Relaxed structures: amorphous Al0.7Sr0.3O1.35 on GaN

The learned potential PET-MAD made the insulator by melting and quenching. DFT then relaxed each cell, the stacks only partly.

A periodic stack with two interfaces, and hydrogen caps where the channel is cut (Al36Ga120H18N120O79Sr16), relaxed in r2SCAN:
389
Lattice="9.5674 5.5237 0 -9.5674 5.5237 0 0 0 48.1644" pbc="T T T"
Ga -3.207 5.482 0.02
Ga 4.729 2.764 0.089
Ga 0.01 5.507 0.14
Ga 3.175 5.527 0.092
Ga 9.511 5.541 0.094
Ga 1.556 8.313 0.216
N -4.83 4.593 0.553
N -1.605 4.582 0.625
N -6.426 7.319 0.621
N -3.216 7.336 0.643
N 6.353 7.368 0.617
N -1.645 10.065 0.566
N -0.034 1.843 0.682
N -8.014 4.634 0.695
N 1.598 4.568 0.653
N 4.755 4.61 0.673
N -0.068 7.369 0.685
N 3.169 7.373 0.684
Ga -4.798 4.6 2.546
Ga -3.19 1.845 2.557
Ga -0.006 1.85 2.599
Ga -7.971 4.622 2.62
Ga -1.602 4.59 2.589
Ga 1.601 4.59 2.609
Ga 4.785 4.607 2.608
Ga -6.391 7.351 2.57
Ga -3.186 7.362 2.59
Ga -0.021 7.371 2.624
Ga 3.2 7.368 2.617
Ga -1.607 10.112 2.562
N 0 0 3.237
N -4.784 2.762 3.237
N -1.595 2.762 3.237
N 1.595 2.762 3.237
N 4.784 2.762 3.237
N -6.378 5.524 3.237
N -3.189 5.524 3.237
N 0 5.524 3.237
N 3.189 5.524 3.237
N 6.378 5.524 3.237
N -1.595 8.286 3.237
N 1.595 8.286 3.237
Ga 0 0 5.194
Ga -4.784 2.762 5.194
Ga -1.595 2.762 5.194
Ga 1.595 2.762 5.194
Ga 4.784 2.762 5.194
Ga -6.378 5.524 5.194
Ga -3.189 5.524 5.194
Ga 0 5.524 5.194
Ga 3.189 5.524 5.194
Ga 6.378 5.524 5.194
Ga -1.595 8.286 5.194
Ga 1.595 8.286 5.194
N -3.189 1.841 5.835
N 0 1.841 5.835
N 3.189 1.841 5.835
N -7.973 4.603 5.835
N -4.784 4.603 5.835
N -1.595 4.603 5.835
N 1.595 4.603 5.835
N 4.784 4.603 5.835
N 7.973 4.603 5.835
N -3.189 7.365 5.835
N 0 7.365 5.835
N 3.189 7.365 5.835
Ga -3.189 1.841 7.792
Ga 0 1.841 7.792
Ga 3.189 1.841 7.792
Ga -7.973 4.603 7.792
Ga -4.784 4.603 7.792
Ga -1.595 4.603 7.792
Ga 1.595 4.603 7.792
Ga 4.784 4.603 7.792
Ga 7.973 4.603 7.792
Ga -3.189 7.365 7.792
Ga 0 7.365 7.792
Ga 3.189 7.365 7.792
N 0 0 8.432
N -4.784 2.762 8.432
N -1.595 2.762 8.432
N 1.595 2.762 8.432
N 4.784 2.762 8.432
N -6.378 5.524 8.432
N -3.189 5.524 8.432
N 0 5.524 8.432
N 3.189 5.524 8.432
N 6.378 5.524 8.432
N -1.595 8.286 8.432
N 1.595 8.286 8.432
Ga 0 0 10.389
Ga -4.784 2.762 10.389
Ga -1.595 2.762 10.389
Ga 1.595 2.762 10.389
Ga 4.784 2.762 10.389
Ga -6.378 5.524 10.389
Ga -3.189 5.524 10.389
Ga 0 5.524 10.389
Ga 3.189 5.524 10.389
Ga 6.378 5.524 10.389
Ga -1.595 8.286 10.389
Ga 1.595 8.286 10.389
N -3.189 1.841 11.029
N 0 1.841 11.029
N 3.189 1.841 11.029
N -7.973 4.603 11.029
N -4.784 4.603 11.029
N -1.595 4.603 11.029
N 1.595 4.603 11.029
N 4.784 4.603 11.029
N 7.973 4.603 11.029
N -3.189 7.365 11.029
N 0 7.365 11.029
N 3.189 7.365 11.029
H -3.189 1.841 12.049
H 0 1.841 12.049
H 3.189 1.841 12.049
H -7.973 4.603 12.049
H -1.595 4.603 12.049
H 4.784 4.603 12.049
H -3.189 7.365 12.049
H 0 7.365 12.049
H 3.189 7.365 12.049
H -3.189 1.841 16.009
H 0 1.841 16.009
H 3.189 1.841 16.009
H -7.973 4.603 16.009
H -1.595 4.603 16.009
H 4.784 4.603 16.009
H -3.189 7.365 16.009
H 0 7.365 16.009
H 3.189 7.365 16.009
N -3.189 1.841 17.029
N 0 1.841 17.029
N 3.189 1.841 17.029
N -7.973 4.603 17.029
N -4.784 4.603 17.029
N -1.595 4.603 17.029
N 1.595 4.603 17.029
N 4.784 4.603 17.029
N 7.973 4.603 17.029
N -3.189 7.365 17.029
N 0 7.365 17.029
N 3.189 7.365 17.029
Ga 0 0 17.669
Ga -4.784 2.762 17.669
Ga -1.595 2.762 17.669
Ga 1.595 2.762 17.669
Ga 4.784 2.762 17.669
Ga -6.378 5.524 17.669
Ga -3.189 5.524 17.669
Ga 0 5.524 17.669
Ga 3.189 5.524 17.669
Ga 6.378 5.524 17.669
Ga -1.595 8.286 17.669
Ga 1.595 8.286 17.669
N 0 0 19.626
N -4.784 2.762 19.626
N -1.595 2.762 19.626
N 1.595 2.762 19.626
N 4.784 2.762 19.626
N -6.378 5.524 19.626
N -3.189 5.524 19.626
N 0 5.524 19.626
N 3.189 5.524 19.626
N 6.378 5.524 19.626
N -1.595 8.286 19.626
N 1.595 8.286 19.626
Ga -3.189 1.841 20.266
Ga 0 1.841 20.266
Ga 3.189 1.841 20.266
Ga -7.973 4.603 20.266
Ga -4.784 4.603 20.266
Ga -1.595 4.603 20.266
Ga 1.595 4.603 20.266
Ga 4.784 4.603 20.266
Ga 7.973 4.603 20.266
Ga -3.189 7.365 20.266
Ga 0 7.365 20.266
Ga 3.189 7.365 20.266
N -3.189 1.841 22.223
N 0 1.841 22.223
N 3.189 1.841 22.223
N -7.973 4.603 22.223
N -4.784 4.603 22.223
N -1.595 4.603 22.223
N 1.595 4.603 22.223
N 4.784 4.603 22.223
N 7.973 4.603 22.223
N -3.189 7.365 22.223
N 0 7.365 22.223
N 3.189 7.365 22.223
Ga 0 0 22.863
Ga -4.784 2.762 22.863
Ga -1.595 2.762 22.863
Ga 1.595 2.762 22.863
Ga 4.784 2.762 22.863
Ga -6.378 5.524 22.863
Ga -3.189 5.524 22.863
Ga 0 5.524 22.863
Ga 3.189 5.524 22.863
Ga 6.378 5.524 22.863
Ga -1.595 8.286 22.863
Ga 1.595 8.286 22.863
N 0 0 24.82
N -4.784 2.762 24.82
N -1.595 2.762 24.82
N 1.595 2.762 24.82
N 4.784 2.762 24.82
N -6.378 5.524 24.82
N -3.189 5.524 24.82
N 0 5.524 24.82
N 3.189 5.524 24.82
N 6.378 5.524 24.82
N -1.595 8.286 24.82
N 1.595 8.286 24.82
Ga 3.187 1.851 25.438
Ga -4.776 4.589 25.441
Ga 7.976 4.636 25.436
Ga -3.213 7.369 25.44
Ga 0.03 7.358 25.447
Ga 1.602 10.115 25.433
Ga 0.005 1.854 25.462
Ga -1.581 4.6 25.452
Ga 1.61 4.601 25.492
Ga 4.779 4.624 25.508
Ga 3.198 7.359 25.544
Ga 6.376 7.365 25.518
N 3.204 1.865 27.346
N -7.892 4.58 27.336
N 0.026 1.873 27.388
N -4.706 4.602 27.372
N -1.535 4.638 27.386
N 8.047 4.647 27.4
N 4.788 4.672 27.443
N -3.193 7.422 27.449
N 0.051 7.385 27.432
N -3.165 1.839 27.479
N 1.627 4.611 27.452
N 3.218 7.363 27.533
Ga -1.552 8.327 27.72
Ga -6.314 5.536 27.875
Ga -3.126 5.548 27.948
Ga -9.442 5.543 27.984
Ga -1.561 2.774 28.064
Ga 1.619 2.76 28.066
Ga 4.721 2.838 28.102
Ga 0.056 5.542 28.051
Ga -4.74 2.775 28.165
Ga 3.194 5.518 28.232
Ga 6.409 5.507 28.187
Ga 1.647 8.347 28.189
O -6.076 5.649 29.719
O -8.947 5.689 29.71
O -3.029 5.448 29.836
O 1.86 2.582 29.91
O -1.441 3 29.869
O 4.473 3.074 29.855
O 6.681 5.24 29.933
O -0.059 5.544 29.937
O -4.713 3.15 29.977
O 1.514 8.35 29.961
O 2.819 5.306 30.097
Al -4.643 4.856 30.413
Al -7.543 6.407 30.433
Al -1.51 4.628 30.481
Al 3.025 3.575 30.911
Sr -1.154 0.785 31.134
Al 1.344 5.74 31.113
Sr -3.391 8.938 31.476
Al 1.352 8.686 31.664
O 1.633 4.302 32.133
O -4.688 5.105 32.11
O -7.437 6.366 32.12
O -1.491 4.782 32.183
O 3.952 3.065 32.32
O 1.383 7.028 32.251
Sr 4.608 7.798 32.275
O 0.035 9.664 32.251
O -2.464 2.055 32.746
O 2.718 9.221 32.726
Al -6.284 5.354 32.894
O 7.166 4.937 32.962
Al -1.622 3.481 33.305
Sr -3.013 6.115 33.706
Al -0.851 9.973 33.695
Al 1.314 4.088 33.882
Al 4.026 2.532 33.976
Al 6.997 6.302 33.987
O -0.11 2.999 34.089
O -3.865 8.457 34.237
O -5.686 6.197 34.393
O -2.735 4.014 34.495
O -1.036 8.522 34.606
O 8.646 6.01 34.7
O 2.673 3.313 34.8
Sr 1.488 8.053 34.778
O 0.864 5.394 34.947
O 5.642 6.725 34.945
Al -3.532 2.875 35.517
Al -2.571 8.449 35.456
Al -0.437 2.013 35.579
O -5.164 3.453 35.575
Al -6.019 4.949 35.848
O -7.715 4.731 35.902
O -2.913 6.816 36.008
O -2.004 2.372 36.425
Al 2.517 3.046 36.59
O 0.941 2.174 36.668
Al 0.866 5.561 36.669
O -2.545 9.567 36.797
O 1.301 7.209 36.936
O 4.118 2.595 37.165
Al -4.115 6.91 37.24
O 2.33 4.644 37.388
O -5.199 5.492 37.361
Sr 5.428 5.743 37.444
Sr -8.802 5.53 38.037
O -0.068 5.005 38.109
Al -2.117 8.891 38.37
Al 1.279 7.929 38.511
O -3.117 7.416 38.621
O -0.382 8.639 38.693
Sr -1.672 3.169 38.83
O 2.484 9.152 38.805
Al -5.913 4.926 38.94
Al 1.494 4.948 39.004
O 6.069 7.068 39.37
O 6.72 4.449 39.518
O -6.865 6.252 39.563
O 1.629 6.584 39.624
Sr 4.336 2.6 39.773
O -4.569 4.419 39.876
O -0.722 1.022 40.067
O 1.97 3.725 40.124
Al 7.16 5.993 40.277
Sr -1.165 6.743 40.254
O -1.86 4.575 40.829
Sr 4.012 7.851 40.823
Al -3.564 4.909 41.213
O 3.995 5.159 41.44
O -3.785 6.679 41.464
Sr -8.141 6.219 41.612
Al 2.601 4.121 41.695
O 6.782 6.034 42.044
O 0.16 7.373 42.189
O 3.39 2.586 42.333
O 2.582 9.286 42.44
O -3.883 3.769 42.504
Al 5.305 5.244 42.592
Sr -1.611 3.031 42.727
Al -4.449 7.632 42.752
O 1.363 4.512 42.853
Al 1.257 8.421 43.105
O 5.823 3.656 43.212
Al 0.423 5.938 43.185
O -0.122 1.473 43.944
O -1.05 5.497 44.027
O 4.675 6.072 43.997
O -4.463 6.725 44.241
O 1.579 6.935 44.178
O 0.546 9.569 44.232
Sr -5.181 4.274 44.332
Sr 7.807 4.937 44.34
Sr 3.094 3.518 44.772
Al 0.009 1.83 45.626
Al -1.37 6.017 45.617
Al 4.771 6.417 45.653
Al -3.668 7.231 45.683
Al 1.264 9.993 45.752
Al 1.632 6.732 45.866
O -1.914 7.786 46.08
O -6.762 5.192 46.212
O 4.679 8.065 46.24
O -1.388 2.643 46.29
O 1.448 2.631 46.292
O 6.13 5.526 46.307
O -3.023 5.593 46.295
O 0.022 0.082 46.386
O 3.092 5.783 46.351
O -4.821 8.237 46.447
O 0.188 5.824 46.454
O 1.425 8.354 46.526
Ga -6.449 5.5 48.017
Ga -1.617 2.732 48.073
Ga 1.556 2.719 48.121
Ga 6.344 5.522 48.109
Ga -1.656 8.216 48.052
Ga 4.757 8.27 48.062

A periodic stack with two interfaces, and hydrogen caps where the channel is cut (Al36Ga120H18N120O79Sr16), relaxed in r2SCAN:
389
Lattice="9.5674 5.5237 0 -9.5674 5.5237 0 0 0 47.3527" pbc="T T T"
Ga -1.601 2.784 0.031
Ga -6.333 5.505 0.03
Ga -1.561 8.238 0.018
Ga 4.755 8.198 0.033
Ga -3.218 5.545 0.145
Ga 6.422 5.464 0.108
Ga 1.623 8.289 0.07
N 0.002 1.849 0.581
N 1.553 4.593 0.626
N 4.753 4.627 0.611
N -6.328 7.358 0.594
N 0.031 7.351 0.639
N -4.786 4.532 0.663
N -7.942 4.613 0.661
N -1.622 4.595 0.688
N 3.166 7.321 0.683
N 6.405 7.33 0.654
N -3.188 7.393 0.683
N -1.539 10.088 0.662
Ga -3.184 1.841 2.605
Ga 0.004 1.844 2.558
Ga 3.197 1.845 2.565
Ga -7.971 4.607 2.599
Ga -4.79 4.59 2.61
Ga -1.592 4.6 2.618
Ga 1.588 4.603 2.567
Ga 4.769 4.607 2.579
Ga -3.192 7.379 2.612
Ga 0.004 7.361 2.593
Ga 3.184 7.353 2.608
Ga -1.578 10.12 2.601
N 0 0 3.237
N -4.784 2.762 3.237
N -1.595 2.762 3.237
N 1.595 2.762 3.237
N 4.784 2.762 3.237
N -6.378 5.524 3.237
N -3.189 5.524 3.237
N 0 5.524 3.237
N 3.189 5.524 3.237
N 6.378 5.524 3.237
N -1.595 8.286 3.237
N 1.595 8.286 3.237
Ga 0 0 5.194
Ga -4.784 2.762 5.194
Ga -1.595 2.762 5.194
Ga 1.595 2.762 5.194
Ga 4.784 2.762 5.194
Ga -6.378 5.524 5.194
Ga -3.189 5.524 5.194
Ga 0 5.524 5.194
Ga 3.189 5.524 5.194
Ga 6.378 5.524 5.194
Ga -1.595 8.286 5.194
Ga 1.595 8.286 5.194
N -3.189 1.841 5.834
N 0 1.841 5.834
N 3.189 1.841 5.834
N -7.973 4.603 5.834
N -4.784 4.603 5.834
N -1.595 4.603 5.834
N 1.595 4.603 5.834
N 4.784 4.603 5.834
N 7.973 4.603 5.834
N -3.189 7.365 5.834
N 0 7.365 5.834
N 3.189 7.365 5.834
Ga -3.189 1.841 7.791
Ga 0 1.841 7.791
Ga 3.189 1.841 7.791
Ga -7.973 4.603 7.791
Ga -4.784 4.603 7.791
Ga -1.595 4.603 7.791
Ga 1.595 4.603 7.791
Ga 4.784 4.603 7.791
Ga 7.973 4.603 7.791
Ga -3.189 7.365 7.791
Ga 0 7.365 7.791
Ga 3.189 7.365 7.791
N 0 0 8.432
N -4.784 2.762 8.432
N -1.595 2.762 8.432
N 1.595 2.762 8.432
N 4.784 2.762 8.432
N -6.378 5.524 8.432
N -3.189 5.524 8.432
N 0 5.524 8.432
N 3.189 5.524 8.432
N 6.378 5.524 8.432
N -1.595 8.286 8.432
N 1.595 8.286 8.432
Ga 0 0 10.389
Ga -4.784 2.762 10.389
Ga -1.595 2.762 10.389
Ga 1.595 2.762 10.389
Ga 4.784 2.762 10.389
Ga -6.378 5.524 10.389
Ga -3.189 5.524 10.389
Ga 0 5.524 10.389
Ga 3.189 5.524 10.389
Ga 6.378 5.524 10.389
Ga -1.595 8.286 10.389
Ga 1.595 8.286 10.389
N -3.189 1.841 11.029
N 0 1.841 11.029
N 3.189 1.841 11.029
N -7.973 4.603 11.029
N -4.784 4.603 11.029
N -1.595 4.603 11.029
N 1.595 4.603 11.029
N 4.784 4.603 11.029
N 7.973 4.603 11.029
N -3.189 7.365 11.029
N 0 7.365 11.029
N 3.189 7.365 11.029
H -3.189 1.841 12.049
H 0 1.841 12.049
H 3.189 1.841 12.049
H -7.973 4.603 12.049
H -1.595 4.603 12.049
H 4.784 4.603 12.049
H -3.189 7.365 12.049
H 0 7.365 12.049
H 3.189 7.365 12.049
H -3.189 1.841 16.009
H 0 1.841 16.009
H 3.189 1.841 16.009
H -7.973 4.603 16.009
H -1.595 4.603 16.009
H 4.784 4.603 16.009
H -3.189 7.365 16.009
H 0 7.365 16.009
H 3.189 7.365 16.009
N -3.189 1.841 17.029
N 0 1.841 17.029
N 3.189 1.841 17.029
N -7.973 4.603 17.029
N -4.784 4.603 17.029
N -1.595 4.603 17.029
N 1.595 4.603 17.029
N 4.784 4.603 17.029
N 7.973 4.603 17.029
N -3.189 7.365 17.029
N 0 7.365 17.029
N 3.189 7.365 17.029
Ga 0 0 17.669
Ga -4.784 2.762 17.669
Ga -1.595 2.762 17.669
Ga 1.595 2.762 17.669
Ga 4.784 2.762 17.669
Ga -6.378 5.524 17.669
Ga -3.189 5.524 17.669
Ga 0 5.524 17.669
Ga 3.189 5.524 17.669
Ga 6.378 5.524 17.669
Ga -1.595 8.286 17.669
Ga 1.595 8.286 17.669
N 0 0 19.626
N -4.784 2.762 19.626
N -1.595 2.762 19.626
N 1.595 2.762 19.626
N 4.784 2.762 19.626
N -6.378 5.524 19.626
N -3.189 5.524 19.626
N 0 5.524 19.626
N 3.189 5.524 19.626
N 6.378 5.524 19.626
N -1.595 8.286 19.626
N 1.595 8.286 19.626
Ga -3.189 1.841 20.266
Ga 0 1.841 20.266
Ga 3.189 1.841 20.266
Ga -7.973 4.603 20.266
Ga -4.784 4.603 20.266
Ga -1.595 4.603 20.266
Ga 1.595 4.603 20.266
Ga 4.784 4.603 20.266
Ga 7.973 4.603 20.266
Ga -3.189 7.365 20.266
Ga 0 7.365 20.266
Ga 3.189 7.365 20.266
N -3.189 1.841 22.223
N 0 1.841 22.223
N 3.189 1.841 22.223
N -7.973 4.603 22.223
N -4.784 4.603 22.223
N -1.595 4.603 22.223
N 1.595 4.603 22.223
N 4.784 4.603 22.223
N 7.973 4.603 22.223
N -3.189 7.365 22.223
N 0 7.365 22.223
N 3.189 7.365 22.223
Ga 0 0 22.863
Ga -4.784 2.762 22.863
Ga -1.595 2.762 22.863
Ga 1.595 2.762 22.863
Ga 4.784 2.762 22.863
Ga -6.378 5.524 22.863
Ga -3.189 5.524 22.863
Ga 0 5.524 22.863
Ga 3.189 5.524 22.863
Ga 6.378 5.524 22.863
Ga -1.595 8.286 22.863
Ga 1.595 8.286 22.863
N 0 0 24.82
N -4.784 2.762 24.82
N -1.595 2.762 24.82
N 1.595 2.762 24.82
N 4.784 2.762 24.82
N -6.378 5.524 24.82
N -3.189 5.524 24.82
N 0 5.524 24.82
N 3.189 5.524 24.82
N 6.378 5.524 24.82
N -1.595 8.286 24.82
N 1.595 8.286 24.82
Ga 3.194 1.847 25.445
Ga -7.974 4.619 25.425
Ga -3.198 1.846 25.479
Ga -0.008 1.842 25.455
Ga -4.78 4.599 25.492
Ga -1.596 4.601 25.486
Ga 1.591 4.617 25.461
Ga 4.784 4.604 25.473
Ga 7.97 4.611 25.489
Ga -3.2 7.356 25.475
Ga -0.001 7.362 25.453
Ga 3.209 7.363 25.467
N -7.969 4.673 27.338
N -0.026 1.86 27.382
N 3.199 1.878 27.384
N -1.607 4.602 27.444
N 4.782 4.603 27.429
N 1.576 4.651 27.401
N -3.226 7.337 27.438
N 0.002 7.385 27.391
N 3.234 7.37 27.406
N 6.337 7.384 27.413
N -4.791 4.619 27.476
N 7.951 4.63 27.476
Ga 1.622 8.329 27.889
Ga 1.563 2.8 27.963
Ga -6.383 5.575 27.991
Ga -1.611 8.281 28.022
Ga 0.008 0.044 28.059
Ga -1.622 2.746 28.071
Ga 4.778 2.775 28.053
Ga -3.19 5.497 28.124
Ga -0.01 5.537 28.085
Ga 3.171 5.541 28.066
Ga 6.343 5.57 28.073
Ga -4.79 2.783 28.188
O 1.925 8.606 29.642
O 1.657 2.743 29.753
O -1.781 8.012 29.812
O -1.7 2.431 29.856
O -9.292 5.457 29.881
O 3.246 5.515 29.905
O -0.149 5.661 29.921
O -6.484 5.788 29.921
O -4.452 2.935 30.02
O 4.518 2.927 29.992
O 6.031 5.653 29.961
O -3.015 5.42 30.059
Al -7.803 4.63 30.392
Al 3.024 2.007 30.528
Al 4.62 4.697 30.603
Al -1.593 6.424 30.569
Al 6.615 7.213 30.861
Al -3.899 4.256 31.173
Sr 1.642 6.822 31.152
Sr 0.054 2.189 31.411
Sr -0.986 9.504 31.467
O 7.715 6.207 31.978
O 1.384 9.651 32.001
O 2.502 2.1 32.18
O -3.29 2.917 32.198
O -1.389 6.93 32.223
O 4.715 4.555 32.317
O -4.476 5.414 32.404
Sr -3.727 7.918 32.759
O 2.105 6.383 33.42
Sr -7.345 5.611 33.54
Al 7.833 5.858 33.672
Sr 4.34 7.342 33.718
Sr 2.773 4.161 33.773
O -1.76 9.634 34.029
O -0.171 1.036 34.228
Al -4.541 5.383 34.175
Sr -0.164 6.566 34.333
O -5.342 7.024 34.446
O 6.527 6.516 34.57
O -5.564 4.081 34.693
O -3.032 5.624 35.039
Sr -2.091 3.273 35.148
O 0.132 4.364 35.19
Al -1.392 9.396 35.768
Al 0.408 0.692 35.903
O 4.387 5.319 35.926
Al -6.059 7.407 36.009
O -7.393 6.283 36.09
O -1.55 7.715 36.142
O 0.216 10.012 36.058
Al 5.96 6.023 36.168
O 2.532 3.391 36.263
Al -2.919 6.664 36.486
Al 0.754 3.663 36.633
O -3.519 2.142 36.74
O -0.289 2.054 36.8
Sr -6.739 4.007 36.933
O 7.059 4.788 36.892
O -4.547 7.451 36.941
Al 3.389 4.726 37.238
O 2.179 5.824 37.805
O -2.554 5.879 37.952
O 0.32 3.955 38.301
Al -3.887 2.467 38.395
Al -0.632 2.502 38.556
O -4.731 4.017 38.554
O 3.761 3.752 38.668
Al 7.299 4.417 38.671
Al -4.652 7.988 38.697
O 4.713 6.613 38.831
O 2.276 8.304 38.839
Sr -0.069 7.291 38.937
O -0.563 9.69 39.034
O -2.278 2.876 39.084
Al -3.77 5.396 39.094
Al 3.004 6.753 39.067
O -3.14 8.581 39.322
O 0.268 1.486 39.625
O -5.042 6.551 39.574
O 7.184 5.78 39.757
Al 8.919 5.602 40.13
Sr 1.796 3.779 40.253
O -2.904 5.17 40.598
Al -2.623 3.468 40.74
Sr -6.406 4.071 40.713
O 2.792 6.107 40.725
O 0.229 5.67 41.148
O -4.191 2.798 41.188
O 1.081 8.328 41.236
Sr 5.305 5.659 41.304
O -1.293 3.202 41.781
O 9.112 5.298 41.81
Al 1.518 6.741 41.814
Sr -2.872 7.28 41.766
Al -0.547 4.67 42.339
Al 0.291 9.365 42.4
Al -4.369 2.721 42.925
O 3.561 7.681 43.122
O -0.892 8.32 43.15
O 6.042 3.757 43.193
O 3.256 3.95 43.204
O -7.88 4.597 43.201
O 6.359 6.992 43.346
O 0.569 3.88 43.398
O -1.603 5.686 43.375
O -4.88 6.833 43.386
Sr -0.286 1.564 43.502
O 1.193 6.657 43.616
Al 4.543 2.998 43.815
O -3.872 4.179 43.764
Al -0.56 6.988 44.291
Al 1.972 4.217 44.38
Al -4.751 5.528 44.508
Al 2.716 7.176 44.565
Al -2.159 4.671 44.781
Al -2.756 9.325 44.775
Al -7.795 4.611 44.899
Al 6.311 7.097 45.049
O -2.013 2.914 45.483
O 1.857 2.873 45.496
O 5.209 3.127 45.505
O -6.231 5.293 45.491
O -9.188 5.481 45.511
O 2.679 5.602 45.457
O -1.545 8.224 45.518
O 6.797 5.46 45.586
O -0.623 5.588 45.577
O 4.724 7.575 45.641
O 1.868 8.445 45.561
O -3.386 5.624 45.672
Ga 1.624 2.759 47.262
Ga 4.818 2.791 47.295
Ga -9.54 5.517 47.301
Ga -0.046 5.512 47.332
Ga 3.127 5.515 47.286
